Relaxed surfaces of TaMn3 (Fm-3m)

Miller indices refer to the conventional cell with roughly a = 6.0 Å. A slab's termination, or an adsorbate's site, needn't be the most stable one. Unless it was free, the lattice is the bulk crystal's, which may come from another functional.

A (110) slab (15 Mn and 5 Ta atoms, net moment 4.6 μB), relaxed in r2SCAN:
20
Lattice="4.3846 0 0 0 6.2007 0 0 0 23.6692" pbc="T T F"
Ta 0 0 7.471
Mn 0 3.1 7.467
Mn 2.192 1.546 7.574
Mn 2.192 4.655 7.574
Mn 0 1.504 9.584
Mn 0 4.697 9.584
Mn 2.192 0 9.669
Ta 2.192 3.1 9.67
Ta 0 0 11.835
Mn 2.192 1.545 11.835
Mn 0 3.1 11.835
Mn 2.192 4.656 11.835
Mn 2.192 0 14
Ta 2.192 3.1 14
Mn 0 1.504 14.085
Mn 0 4.697 14.085
Mn 2.192 1.546 16.095
Mn 2.192 4.655 16.095
Ta 0 0 16.198
Mn 0 3.1 16.202

A (111) slab (9 Mn and 3 Ta atoms, net moment 2.8 μB), relaxed in r2SCAN with the first 4 atoms held:
12
Lattice="4.3846 0 0 -2.1923 3.7972 0 0 0 24.745" pbc="T T F"
Mn 0 2.531 11.03
Mn 2.192 1.266 11.925
Mn 0 0 12.82
Ta 0 2.531 13.715
Mn 0 0 7.54
Mn 0 2.531 8.424
Mn 2.192 1.266 9.12
Ta 0 0 10.141
Mn 2.192 1.266 14.667
Mn 0 0 15.506
Mn 0 2.531 16.181
Ta 2.192 1.266 17.049

A (100) slab (12 Mn and 4 Ta atoms, net moment 4.4 μB), relaxed in r2SCAN with the first 8 atoms held:
16
Lattice="4.3846 0 0 0 4.3846 0 0 0 25.7513" pbc="T T F"
Mn 2.192 0 10.55
Mn 0 2.192 10.55
Ta 0 0 12.101
Mn 2.192 2.192 12.101
Mn 2.192 0 13.651
Mn 0 2.192 13.651
Mn 0 0 15.201
Ta 2.192 2.192 15.201
Mn 2.192 0 7.437
Mn 0 2.192 7.437
Mn 0 0 8.983
Ta 2.192 2.192 8.976
Mn 2.192 0 16.771
Mn 0 2.192 16.771
Ta 0 0 18.139
Mn 2.192 2.192 18.227

A (331) slab (48 Mn and 16 Ta atoms, net moment 16.6 μB), relaxed in r2SCAN:
64
Lattice="4.3846 0 0 0 19.1119 0 0 0 26.2804" pbc="T T F"
Ta 0 0.299 7.73
Mn 0 7.918 7.897
Mn 2.192 17.723 7.975
Mn 2.192 6.353 8.212
Mn 0 16.182 8.193
Mn 0 4.911 8.642
Mn 2.192 14.636 8.619
Ta 2.192 3.305 8.873
Ta 0 13.104 8.857
Mn 2.192 11.603 9.307
Mn 0 1.987 9.477
Mn 0 10.065 9.601
Mn 2.192 0.521 9.667
Mn 2.192 8.574 9.777
Mn 0 18.219 9.861
Ta 0 6.996 10.296
Ta 2.192 16.622 10.307
Mn 2.192 5.397 10.606
Mn 0 15.032 10.577
Mn 2.192 13.578 10.999
Mn 0 4.005 11.056
Mn 2.192 2.543 11.344
Mn 0 12.087 11.281
Ta 2.192 10.568 11.714
Ta 0 1.013 11.78
Mn 0 9.057 12.063
Mn 2.192 18.616 12.057
Mn 2.192 7.537 12.407
Mn 0 17.096 12.404
Mn 2.192 15.569 12.74
Mn 0 6.033 12.8
Ta 0 14.082 13.113
Ta 2.192 4.527 13.167
Mn 0 3.04 13.54
Mn 2.192 12.576 13.48
Mn 2.192 1.513 13.876
Mn 0 11.072 13.873
Mn 2.192 9.552 14.217
Mn 0 19.105 14.224
Ta 2.192 17.596 14.5
Ta 0 8.041 14.566
Mn 0 16.066 14.936
Mn 2.192 6.522 15
Mn 2.192 14.604 15.224
Mn 0 5.031 15.282
Mn 2.192 3.577 15.703
Mn 0 13.212 15.674
Ta 0 1.987 15.973
Ta 2.192 11.613 15.985
Mn 2.192 0.39 16.419
Mn 0 10.035 16.503
Mn 0 18.088 16.613
Mn 2.192 8.544 16.68
Mn 2.192 16.622 16.804
Mn 0 7.006 16.974
Ta 2.192 5.505 17.423
Ta 0 15.304 17.407
Mn 2.192 13.698 17.639
Mn 0 3.973 17.662
Mn 2.192 2.427 18.088
Mn 0 12.256 18.068
Mn 0 0.886 18.306
Mn 2.192 10.691 18.383
Ta 2.192 18.31 18.55

A (221) slab (30 Mn and 10 Ta atoms, net moment 10.1 μB), relaxed in r2SCAN:
40
Lattice="4.3846 0 0 0 13.1537 0 0 0 25.2346" pbc="T T F"
Mn 2.192 4.304 7.539
Mn 0 2.763 7.987
Ta 2.192 9.825 8.233
Mn 2.192 1.352 8.583
Mn 0 8.145 8.627
Mn 2.192 6.654 9.027
Ta 0 12.898 9.004
Mn 0 5.156 9.335
Mn 2.192 11.668 9.782
Ta 2.192 3.62 10.002
Mn 0 10.222 10.136
Mn 0 2.042 10.435
Mn 2.192 8.839 10.493
Mn 2.192 0.714 11.077
Ta 0 7.331 11.081
Mn 0 12.423 11.537
Mn 2.192 5.862 11.575
Mn 0 4.377 12.043
Ta 2.192 10.97 12.179
Mn 2.192 2.938 12.583
Mn 0 9.485 12.652
Ta 0 1.453 13.056
Mn 2.192 8.046 13.191
Mn 2.192 0 13.698
Mn 0 6.561 13.659
Ta 2.192 5.092 14.153
Mn 0 11.709 14.158
Mn 0 3.584 14.741
Mn 2.192 10.381 14.799
Mn 2.192 2.201 15.099
Ta 0 8.803 15.233
Mn 0 0.755 15.453
Mn 2.192 7.267 15.9
Mn 0 5.769 16.208
Ta 2.192 12.678 16.231
Mn 2.192 4.278 16.608
Mn 0 11.071 16.652
Ta 0 2.598 17.002
Mn 2.192 9.66 17.247
Mn 0 8.119 17.696

A (210) slab (48 Mn and 16 Ta atoms, net moment 16.1 μB), relaxed in r2SCAN:
64
Lattice="6.2007 0 0 0 13.8653 0 0 0 25.9922" pbc="T T F"
Mn 3.1 0.04 7.556
Ta 0 0.07 7.645
Mn 1.581 4.915 8.188
Mn 4.62 4.915 8.188
Mn 1.512 11.885 8.286
Mn 4.688 11.885 8.286
Ta 0 9.744 8.843
Mn 3.1 9.76 8.837
Mn 0 2.817 8.855
Ta 3.1 2.755 8.859
Mn 1.513 0.726 9.51
Mn 4.687 0.726 9.51
Mn 1.549 7.655 9.579
Mn 4.652 7.655 9.579
Ta 0 5.542 10.224
Mn 3.1 5.546 10.239
Mn 0 12.509 10.29
Ta 3.1 12.505 10.278
Mn 1.594 3.436 10.895
Mn 4.607 3.436 10.895
Mn 1.508 10.365 10.856
Mn 4.692 10.365 10.856
Ta 0 1.383 11.595
Mn 3.1 1.368 11.623
Mn 0 8.303 11.615
Ta 3.1 8.324 11.62
Mn 1.555 6.21 12.301
Mn 4.646 6.21 12.301
Mn 1.556 13.17 12.341
Mn 4.645 13.17 12.341
Mn 0 4.157 12.989
Ta 3.1 4.16 13
Ta 0 11.092 12.992
Mn 3.1 11.094 13.003
Mn 1.544 2.082 13.652
Mn 4.656 2.082 13.652
Mn 1.546 9.042 13.691
Mn 4.655 9.042 13.691
Mn 0 0.019 14.369
Ta 3.1 0.004 14.397
Ta 0 6.928 14.372
Mn 3.1 6.948 14.378
Mn 1.592 4.887 15.136
Mn 4.609 4.887 15.136
Mn 1.506 11.816 15.097
Mn 4.694 11.816 15.097
Ta 0 2.747 15.714
Mn 3.1 2.743 15.702
Mn 0 9.705 15.753
Ta 3.1 9.71 15.769
Mn 1.551 7.596 16.413
Mn 4.649 7.596 16.413
Mn 1.587 0.661 16.482
Mn 4.614 0.661 16.482
Ta 3.1 5.507 17.149
Mn 3.1 12.435 17.137
Ta 0 12.497 17.133
Mn 0 5.492 17.155
Mn 1.588 3.367 17.706
Mn 4.613 3.367 17.706
Mn 1.519 10.337 17.804
Mn 4.682 10.337 17.804
Ta 3.1 1.316 18.347
Mn 0 1.347 18.436
